Relaxed surfaces of CuS2 (Pa-3)

Miller indices refer to the conventional cell with roughly a = 5.8 Å. A slab's termination, or an adsorbate's site, needn't be the most stable one. Unless it was free, the lattice is the bulk crystal's, which may come from another functional.

A (100) slab with H added as an adsorbate (Cu8HS16), relaxed in RPBE with the first 16 atoms held:
25
Lattice="5.9025 0 0 0 5.9025 0 0 0 24.1742" pbc="T T F"
S 2.314 2.253 5.783
S 0.638 5.204 5.783
Cu 0.112 2.945 6.544
Cu 2.839 5.897 6.544
S 5.305 0.561 6.851
S 3.549 3.513 6.851
S 2.345 0.654 8.818
S 0.606 3.605 8.818
Cu 5.894 0.037 9.355
Cu 2.96 2.988 9.355
S 5.305 2.403 9.963
S 3.548 5.354 9.963
S 2.354 2.403 11.711
S 0.597 5.354 11.711
Cu 2.943 0.037 12.319
Cu 0.009 2.988 12.319
S 3.578 3.612 12.837
S 5.313 0.655 12.885
S 2.424 0.642 14.763
S 0.523 3.609 14.869
Cu 2.777 3.224 14.96
Cu 5.858 0.014 15.157
S 3.608 5.28 15.893
H 4.372 2.391 16.013
S 5.726 2.182 16.261
